Relaxed structures from a DFT study of self-trapped holes (a peroxide at charge +2) in amorphous In-Zn oxide (In:Zn = 5:1)

They can include metastable forms and reference structures, such as a clean host or a free molecule. Learned potentials proposed many of the starting structures, and made any amorphous part.

A periodic cell (In60O102Zn12, charge +2), relaxed in r2SCAN:
174
Lattice="13.2382 0 0 0 13.2382 0 0 0 13.2382" pbc="T T T"
In 9.254 4.879 0.018
In 10.056 10.147 0.067
O 3.703 11.812 0.074
O 7.464 2.02 0.2
In 11.178 1.668 0.334
In 13.158 12.255 0.302
Zn 7.16 8.328 0.434
O 5.966 6.781 0.554
O 1.979 8.414 0.559
O 12.394 8.432 0.63
Zn 7.981 13.225 0.587
In 5.425 1.936 0.681
In 2.43 10.374 0.789
In 5.528 11.117 0.87
O 10.478 6.216 1
In 3.971 7.576 0.96
O 10.335 3.412 1.094
O 11.361 11.378 1.057
O 6.016 13.149 1.054
O 1.376 3.427 1.256
In 3.359 4.249 1.416
In 0.694 7.108 1.53
O 9.525 0.707 1.566
O 2.609 6.1 1.598
O 12.494 0.69 1.654
In 1.484 1.421 1.7
O 4.287 9.634 1.679
O 7.923 4.714 1.781
O 3.69 2.195 1.92
O 0.808 11.036 1.884
O 10.044 9.3 2.103
In 8.418 2.64 2.197
Zn 9.653 7.372 2.276
O 7.758 7.91 2.286
In 12.177 9.749 2.285
O 7.203 11.275 2.253
O 13.053 5.52 2.439
In 11.168 4.635 2.6
In 6.541 6.076 2.57
In 10.933 12.791 2.726
O 6.484 1.98 2.834
O 4.845 7.371 3.034
O 4.688 4.677 3.192
In 6.214 13.042 3.245
In 8.246 9.803 3.277
O 1.615 0.338 3.408
O 12.952 8.159 3.473
O 12.48 3.288 3.723
O 12.159 11.362 3.726
In 4.548 2.681 3.831
O 9.709 3.409 3.77
O 10.228 6.206 3.78
In 4.578 9.363 3.806
In 1.103 11.534 3.935
O 2.489 9.808 4.011
In 0.789 4.617 4.062
O 4.923 11.411 4.219
O 10.184 0.504 4.389
O 4.667 0.744 4.514
O 9.531 10.906 4.498
In 4.029 6.184 4.581
O 2.315 3.211 4.7
O 1.955 6.404 4.655
Zn 11.72 7.038 4.745
O 6.701 9.401 4.665
O 6.929 5.882 4.783
In 11.176 2.229 4.885
In 1.236 8.455 4.896
In 8.919 4.957 4.975
O 7.234 13.02 5.12
In 1.414 1.265 5.293
In 11.345 10.301 5.418
Zn 3.724 12.482 5.383
Zn 6.614 7.691 5.643
O 4.487 8.027 5.635
O 12.889 5.699 5.702
O 0.214 10.151 5.654
O 1.875 12.357 5.729
O 12.689 1.053 5.787
In 9.225 12.54 5.774
O 5.079 3.063 5.919
O 10.945 8.359 5.917
In 6.287 11.126 5.883
O 7.943 3.311 5.965
In 5.933 1.122 6.237
Zn 6.399 4.452 6.232
O 3.678 5.489 6.675
O 9.974 5.458 6.694
In 3.194 3.418 6.864
In 1.569 6.006 6.851
O 2.775 1.42 6.952
O 10.957 2.805 6.955
O 1.576 8.082 7.043
O 11.201 11.678 7.039
O 4.997 12.538 6.952
O 7.816 7.905 7.076
O 8.025 11.309 7.145
O 1.117 4.027 7.338
In 11.873 4.697 7.262
In 0.804 11.284 7.28
In 9.824 7.403 7.441
In 3.633 8.823 7.406
O 9.546 0.574 7.48
O 5.457 9.918 7.535
In 11.756 0.692 7.645
In 8.869 2.596 7.626
O 6.951 1.323 8.026
O 6.456 5.156 7.972
O 2.624 10.619 8.219
O 0.358 13.064 8.242
In 7.473 9.557 8.253
O 11.804 6.859 8.384
In 4.635 5.71 8.735
In 8.07 12.807 8.721
In 2.266 0.614 8.765
In 0.223 8.016 8.834
O 9.617 9.1 8.826
O 13.042 10.091 8.83
In 11.034 10.611 8.876
In 4.682 11.489 8.856
O 4.017 7.649 9.04
O 3.51 3.935 9.091
O 1.391 6.223 9.243
O 12.26 4.266 9.328
In 1.23 4.085 9.463
O 9.214 6.376 9.48
Zn 5.732 1.35 9.568
O 8.965 3.378 9.563
O 6.705 11.422 9.581
O 4.199 0.185 9.671
O 11.483 1.183 9.725
In 7.569 5.077 9.713
O 9.612 11.704 9.85
O 1.494 2.09 10.047
Zn 11.156 5.942 9.957
O 7.112 8.832 10.22
O 5.999 3.056 10.396
In 1.936 10.478 10.372
O 5.833 6.126 10.536
O 4.044 10.265 10.52
O 1.71 12.607 10.471
O 7.876 0.565 10.593
In 10.965 3.155 10.559
In 9.078 8.059 10.621
O 1.064 8.544 10.733
In 5.065 8.363 10.764
In 0.055 0.88 10.964
In 9.944 0.014 11.152
In 4.007 3.381 11.159
In 2.001 6.723 11.328
O 11.156 8.06 11.261
In 7.79 2.496 11.42
In 7.453 10.71 11.369
O 2.143 4.513 11.469
O 11.329 9.547 11.494
O 10.832 5.136 11.676
O 9.842 1.998 11.937
O 7.773 4.665 11.869
In 3.138 13.167 11.904
O 12.54 2.67 12.096
O 3.815 7.333 12.062
O 11.821 13.135 12.141
O 4.251 1.584 12.178
Zn 0.011 9.153 12.312
Zn 5.966 5.459 12.383
O 1.012 10.803 12.359
O 8.679 8.842 12.501
O 8.773 11.816 12.609
O 0.315 6.212 12.665
O 6.135 9.745 12.676
In 0.504 4.161 12.812
Zn 11.633 6.784 12.801
O 1.363 0.534 13.012
O 4.778 4.054 13.099

A periodic cell (In60O102Zn12, charge +2), relaxed in HSE06:
174
Lattice="13.2382 0 0 0 13.2382 0 0 0 13.2382" pbc="T T T"
In 9.262 4.865 0.013
In 10.02 10.179 0.07
O 3.696 11.787 0.061
O 7.446 2.012 0.182
In 11.171 1.679 0.329
In 13.153 12.252 0.295
Zn 7.146 8.341 0.438
Zn 7.98 0 0.574
O 5.955 6.786 0.555
O 2.002 8.413 0.619
In 5.415 1.917 0.659
O 12.451 8.393 0.657
In 2.426 10.371 0.814
In 5.51 11.127 0.9
O 10.47 6.2 1
In 3.973 7.577 0.953
O 11.366 11.372 1.044
O 10.333 3.414 1.105
O 6.008 13.147 1.074
O 1.408 3.403 1.223
In 3.377 4.235 1.433
In 0.722 7.074 1.533
O 9.529 0.713 1.56
O 12.48 0.696 1.636
O 2.636 6.081 1.568
In 1.471 1.42 1.713
O 4.287 9.638 1.697
O 7.9 4.717 1.755
O 3.724 2.2 1.935
O 0.808 11.049 1.884
O 10.04 9.308 2.079
In 8.417 2.657 2.19
Zn 9.658 7.374 2.271
O 7.763 7.917 2.286
In 12.178 9.735 2.265
O 7.2 11.279 2.261
O 13.069 5.516 2.468
In 11.17 4.641 2.605
In 6.549 6.091 2.573
In 10.95 12.803 2.708
O 6.519 1.966 2.84
O 4.848 7.366 3.039
O 4.684 4.673 3.216
In 8.242 9.81 3.274
In 6.237 13.038 3.254
O 1.58 0.347 3.414
O 12.936 8.178 3.503
O 12.444 3.315 3.749
O 12.149 11.347 3.697
In 4.624 2.674 3.819
O 9.69 3.417 3.767
O 10.235 6.204 3.777
In 4.569 9.359 3.813
In 1.089 11.532 3.934
O 2.483 9.812 4.022
In 0.761 4.617 4.114
O 4.936 11.398 4.222
O 10.215 0.485 4.388
O 4.691 0.74 4.502
O 9.518 10.883 4.509
In 4.014 6.193 4.575
O 2.271 3.21 4.72
O 1.949 6.412 4.665
O 6.703 9.402 4.661
O 6.954 5.882 4.778
Zn 11.707 7.044 4.77
In 11.152 2.233 4.891
In 1.23 8.465 4.897
In 8.933 4.964 4.985
O 7.244 13.01 5.126
In 1.403 1.259 5.302
In 11.352 10.299 5.388
Zn 3.728 12.475 5.364
Zn 6.635 7.693 5.636
O 4.477 8.032 5.633
O 0.216 10.17 5.647
O 12.895 5.707 5.738
O 1.875 12.355 5.713
O 12.687 1.106 5.814
In 9.238 12.528 5.769
O 5.089 3.034 5.919
O 10.949 8.381 5.94
In 6.294 11.118 5.88
O 7.975 3.341 5.992
In 5.927 1.089 6.241
Zn 6.408 4.436 6.244
O 3.689 5.471 6.658
O 9.992 5.513 6.678
In 3.187 3.41 6.829
O 10.938 2.836 6.943
In 1.591 6.015 6.854
O 4.996 12.519 6.939
O 2.747 1.425 6.963
O 1.581 8.08 7.039
O 11.158 11.691 6.975
O 7.821 7.925 7.086
O 8.013 11.311 7.153
O 1.149 4.052 7.345
In 11.851 4.717 7.271
In 0.831 11.268 7.278
In 3.642 8.818 7.407
O 9.555 0.582 7.465
In 9.823 7.432 7.451
O 5.456 9.922 7.539
In 11.762 0.701 7.644
In 8.872 2.585 7.636
O 6.952 1.299 8.014
O 6.465 5.134 7.992
O 2.62 10.597 8.232
O 0.358 13.038 8.225
In 7.461 9.564 8.26
O 11.789 6.889 8.412
In 4.645 5.672 8.729
In 8.091 12.803 8.719
In 2.25 0.611 8.77
In 0.22 8.026 8.822
O 9.6 9.123 8.84
O 12.994 10.073 8.769
In 11.015 10.627 8.786
In 4.696 11.487 8.854
O 4.043 7.61 8.998
O 3.519 3.922 9.092
O 12.257 4.275 9.318
O 1.378 6.233 9.252
In 1.238 4.088 9.447
Zn 5.72 1.344 9.541
O 9.195 6.406 9.506
O 4.186 0.172 9.637
O 8.968 3.392 9.555
O 6.719 11.436 9.598
O 11.502 1.209 9.712
In 7.58 5.091 9.724
O 9.678 11.752 9.803
O 1.463 2.086 10.027
Zn 11.136 5.949 9.965
O 7.084 8.835 10.221
O 5.991 3.016 10.42
In 1.976 10.475 10.4
O 5.823 6.1 10.544
O 4.065 10.233 10.489
O 1.711 12.603 10.484
O 7.928 0.581 10.568
In 10.973 3.165 10.557
In 9.066 8.093 10.623
In 5.051 8.319 10.726
O 1.062 8.56 10.718
In 0.043 0.893 10.961
In 9.962 0.023 11.137
In 4.011 3.374 11.16
In 1.986 6.72 11.312
O 11.105 8.069 11.336
In 7.798 2.49 11.408
O 2.147 4.505 11.44
In 7.404 10.7 11.39
O 11.321 9.504 11.582
O 10.825 5.117 11.674
O 9.854 2.003 11.928
O 7.785 4.651 11.867
In 3.105 13.165 11.935
O 3.782 7.361 12.045
O 12.545 2.675 12.1
O 11.83 13.146 12.132
O 4.213 1.577 12.178
Zn 0.01 9.155 12.318
Zn 5.981 5.436 12.402
O 1.025 10.795 12.371
O 8.644 8.891 12.482
O 8.756 11.824 12.58
O 0.333 6.183 12.663
O 6.124 9.775 12.716
In 0.543 4.139 12.789
Zn 11.649 6.764 12.821
O 1.356 0.524 13.042
O 4.768 4.037 13.095

A periodic cell (In60O102Zn12, charge +1, net moment 1 μB), relaxed in r2SCAN:
174
Lattice="13.2382 0 0 0 13.2382 0 0 0 13.2382" pbc="T T T"
In 9.245 4.881 0.022
In 10.028 10.204 0.044
O 7.434 2.01 0.202
In 11.152 1.65 0.314
In 13.11 12.22 0.267
Zn 7.257 8.263 0.397
O 2.031 8.307 0.475
O 12.371 8.507 0.53
O 6.003 6.767 0.563
Zn 7.919 13.222 0.627
In 5.401 1.942 0.694
In 2.333 10.287 0.657
In 5.492 11.07 0.859
O 10.509 6.187 0.999
In 4.004 7.543 0.966
O 10.328 3.397 1.087
O 11.315 11.416 1.089
O 5.931 13.123 1.054
O 1.357 3.404 1.261
In 3.339 4.246 1.426
In 0.679 7.124 1.5
O 9.494 0.699 1.57
O 12.476 0.691 1.645
In 1.444 1.397 1.7
O 2.616 6.097 1.67
O 4.229 9.619 1.667
O 7.929 4.702 1.788
O 3.675 2.202 1.942
O 0.806 11.012 1.859
O 10.042 9.323 2.13
In 8.414 2.628 2.204
Zn 9.68 7.391 2.241
O 7.781 7.899 2.308
In 12.166 9.754 2.255
O 7.182 11.282 2.256
O 13.05 5.548 2.464
In 11.18 4.625 2.589
In 6.562 6.082 2.583
In 10.941 12.8 2.738
O 6.47 1.959 2.837
O 4.863 7.371 3.038
O 4.703 4.678 3.204
In 6.149 13.028 3.244
In 8.251 9.811 3.279
O 1.597 0.324 3.411
O 12.982 8.169 3.426
O 12.494 3.284 3.715
O 12.156 11.349 3.742
In 4.544 2.687 3.841
O 9.717 3.417 3.764
O 10.238 6.208 3.758
In 4.558 9.356 3.793
In 1.092 11.514 3.924
In 0.793 4.632 4.068
O 2.481 9.806 4.052
O 4.899 11.4 4.223
O 10.181 0.53 4.382
O 4.607 0.741 4.52
O 9.526 10.93 4.532
In 4.04 6.185 4.588
O 2.309 3.215 4.716
O 1.968 6.408 4.688
Zn 11.732 7.048 4.708
O 6.702 9.406 4.659
O 6.932 5.898 4.8
In 11.18 2.253 4.895
In 1.219 8.448 4.916
In 8.929 4.983 4.964
O 7.165 13.031 5.117
In 1.417 1.258 5.297
Zn 3.685 12.447 5.382
In 11.331 10.337 5.487
O 4.499 8.031 5.633
O 12.893 5.705 5.685
Zn 6.627 7.711 5.664
O 0.198 10.129 5.683
O 1.836 12.353 5.734
In 9.144 12.593 5.723
O 12.687 1.064 5.785
O 5.08 3.074 5.926
O 7.955 3.332 5.932
O 10.94 8.36 5.873
In 6.262 11.102 5.897
In 5.85 1.107 6.258
Zn 6.414 4.456 6.256
O 3.7 5.489 6.689
O 9.958 5.468 6.703
In 3.189 3.428 6.873
In 1.582 6.013 6.876
O 2.79 1.424 6.959
O 10.957 2.825 6.962
O 4.953 12.511 6.951
O 7.843 7.91 7.094
O 1.585 8.08 7.067
O 8.012 11.325 7.123
O 11.359 11.675 7.168
In 11.872 4.72 7.259
In 0.758 11.294 7.305
O 9.526 0.597 7.418
O 1.109 4.039 7.356
In 3.647 8.812 7.415
In 9.866 7.422 7.453
O 5.488 9.893 7.55
In 11.746 0.666 7.628
In 8.85 2.633 7.611
O 6.918 1.352 8.007
O 6.523 5.124 8.015
O 2.629 10.622 8.204
O 11.867 6.797 8.307
In 7.545 9.567 8.277
O 0.381 13.106 8.262
O 9.738 9.177 8.743
In 8.03 12.852 8.668
In 2.284 0.625 8.782
In 4.691 5.677 8.76
In 0.23 7.992 8.879
O 13.123 10.1 8.928
In 4.643 11.462 8.852
O 4.104 7.628 9.017
O 3.507 3.94 9.096
In 11.114 10.7 9.094
O 1.418 6.225 9.283
O 12.247 4.293 9.35
O 8.95 3.42 9.544
In 1.243 4.108 9.484
O 9.343 6.523 9.537
O 6.653 11.479 9.541
Zn 5.779 1.283 9.649
O 4.189 0.163 9.701
O 11.463 1.17 9.698
In 7.714 5.258 9.723
O 9.508 11.796 9.787
Zn 11.281 5.958 10.022
O 1.493 2.097 10.066
O 7.289 8.901 10.269
O 5.925 3.019 10.448
In 1.909 10.452 10.369
In 10.935 3.117 10.526
O 5.922 6.188 10.528
O 4.043 10.201 10.506
O 1.693 12.588 10.481
O 7.755 0.607 10.569
In 5.152 8.338 10.746
In 9.505 8.297 10.674
O 1.075 8.53 10.75
In 0.031 0.852 10.928
O 11.552 7.613 11.046
In 3.966 3.355 11.179
In 9.866 13.234 11.18
O 11.034 10.058 11.335
In 7.405 10.789 11.311
In 7.75 2.542 11.416
In 1.992 6.766 11.445
O 2.141 4.514 11.496
O 10.81 4.993 11.669
O 9.793 1.973 11.918
O 7.772 4.68 11.862
Zn 12.783 9.213 11.937
In 3.12 13.148 11.908
O 12.527 2.626 12.077
O 3.896 7.271 12.05
O 11.774 13.156 12.134
O 4.171 1.584 12.242
O 0.835 10.717 12.305
Zn 5.946 5.466 12.363
O 8.897 8.592 12.638
O 8.697 11.841 12.606
O 0.323 6.147 12.737
O 6.244 9.733 12.695
In 0.491 4.105 12.799
Zn 11.651 6.775 12.819
O 1.344 0.48 13.028
O 4.766 4.064 13.11
O 3.672 11.682 13.2

A periodic cell (In60O102Zn12, charge +1, net moment 1 μB), relaxed in HSE06:
174
Lattice="13.2382 0 0 0 13.2382 0 0 0 13.2382" pbc="T T T"
In 9.269 4.852 0.01
In 9.976 10.216 0.097
O 7.421 2 0.178
In 11.148 1.662 0.322
In 13.109 12.207 0.262
Zn 7.206 8.282 0.421
Zn 7.937 0.004 0.589
O 5.963 6.769 0.567
O 2.032 8.351 0.618
O 12.414 8.463 0.578
In 5.397 1.914 0.665
In 2.358 10.316 0.72
In 5.487 11.094 0.893
O 10.492 6.18 1.004
In 3.981 7.548 0.967
O 10.318 3.389 1.12
O 11.322 11.4 1.081
O 5.952 13.125 1.077
O 1.396 3.373 1.22
In 3.361 4.221 1.442
In 0.687 7.088 1.499
O 9.502 0.7 1.569
O 12.463 0.687 1.632
O 2.627 6.061 1.604
In 1.402 1.394 1.707
O 4.253 9.633 1.694
O 7.903 4.704 1.761
O 0.807 11.041 1.865
O 3.728 2.204 1.954
O 10.039 9.316 2.119
In 8.419 2.647 2.2
In 12.177 9.737 2.245
Zn 9.67 7.377 2.252
O 7.772 7.9 2.309
O 7.191 11.275 2.263
O 13.066 5.524 2.468
In 11.174 4.634 2.6
In 6.556 6.085 2.583
In 10.942 12.803 2.731
O 6.524 1.945 2.85
O 4.851 7.366 3.045
O 4.702 4.674 3.228
In 8.246 9.81 3.283
In 6.219 13.021 3.259
O 1.571 0.34 3.415
O 12.958 8.176 3.466
O 12.458 3.3 3.727
O 12.16 11.339 3.707
In 4.632 2.675 3.826
O 9.696 3.421 3.776
O 10.239 6.198 3.769
In 4.562 9.357 3.806
In 1.091 11.519 3.922
In 0.762 4.623 4.111
O 2.483 9.814 4.053
O 4.934 11.392 4.231
O 10.226 0.504 4.402
O 4.675 0.738 4.51
O 9.52 10.916 4.511
In 4.026 6.189 4.585
O 2.271 3.212 4.729
O 1.961 6.409 4.684
Zn 11.716 7.045 4.746
O 6.708 9.405 4.665
O 6.949 5.887 4.795
In 11.162 2.259 4.906
In 1.226 8.455 4.901
In 8.931 4.975 4.981
O 7.229 13.009 5.132
In 1.408 1.259 5.302
In 11.344 10.315 5.413
Zn 3.72 12.463 5.37
O 4.489 8.033 5.633
O 12.893 5.698 5.718
Zn 6.642 7.703 5.652
O 0.207 10.15 5.663
O 1.866 12.35 5.71
O 12.694 1.128 5.824
In 9.227 12.55 5.773
O 5.09 3.04 5.927
O 10.922 8.381 5.888
In 6.292 11.107 5.895
O 7.967 3.342 5.976
In 5.91 1.087 6.245
Zn 6.413 4.442 6.274
O 3.71 5.47 6.671
O 9.956 5.509 6.693
In 3.187 3.412 6.842
In 1.599 6.014 6.866
O 4.984 12.511 6.942
O 2.748 1.423 6.971
O 10.945 2.866 6.955
O 1.595 8.077 7.046
O 11.176 11.715 7.006
O 7.833 7.925 7.101
O 8.01 11.318 7.155
In 11.842 4.762 7.296
In 0.838 11.257 7.281
O 9.538 0.62 7.448
O 1.157 4.056 7.354
In 3.659 8.801 7.415
In 9.849 7.442 7.456
In 11.755 0.702 7.64
In 8.868 2.63 7.635
O 5.48 9.907 7.551
O 6.926 1.322 8.014
O 6.512 5.118 8.034
O 2.637 10.592 8.228
O 0.357 13.035 8.221
O 11.836 6.834 8.309
In 7.507 9.562 8.284
In 8.063 12.84 8.693
In 2.24 0.607 8.778
In 4.681 5.649 8.756
In 0.207 8.005 8.833
O 9.677 9.175 8.78
O 13.023 10.075 8.788
In 4.674 11.471 8.848
In 11.065 10.696 8.875
O 4.108 7.598 8.992
O 3.518 3.924 9.1
O 12.271 4.297 9.349
O 1.4 6.233 9.271
In 1.236 4.098 9.46
O 9.277 6.529 9.546
Zn 5.723 1.308 9.577
O 8.955 3.432 9.551
O 6.68 11.486 9.58
O 4.164 0.154 9.659
O 11.502 1.216 9.703
In 7.684 5.234 9.742
O 9.629 11.823 9.758
O 1.465 2.082 10.041
Zn 11.215 6.012 10.035
O 7.215 8.888 10.266
In 1.974 10.449 10.414
O 5.927 2.977 10.464
O 4.078 10.195 10.485
O 1.688 12.579 10.485
O 7.866 0.604 10.562
In 10.959 3.167 10.552
O 5.876 6.149 10.551
In 5.118 8.3 10.727
In 9.402 8.271 10.674
O 1.071 8.556 10.694
In 0.027 0.887 10.963
In 9.911 0.025 11.149
O 11.444 7.76 11.127
In 3.97 3.351 11.178
In 7.769 2.521 11.398
In 1.976 6.746 11.357
O 11.078 10.017 11.415
In 7.364 10.748 11.353
O 2.136 4.503 11.455
O 10.798 4.999 11.697
O 9.825 1.991 11.922
O 7.776 4.657 11.864
In 3.087 13.147 11.927
O 3.811 7.348 12.041
Zn 12.877 9.183 12.022
O 12.543 2.641 12.112
O 11.789 13.151 12.13
O 4.146 1.572 12.228
O 0.899 10.716 12.333
Zn 5.973 5.428 12.399
O 8.8 8.699 12.598
O 8.698 11.828 12.578
O 0.337 6.157 12.699
O 6.203 9.758 12.735
In 0.526 4.119 12.791
Zn 11.638 6.755 12.806
O 1.331 0.471 13.044
O 4.755 4.038 13.1
O 3.676 11.693 13.206
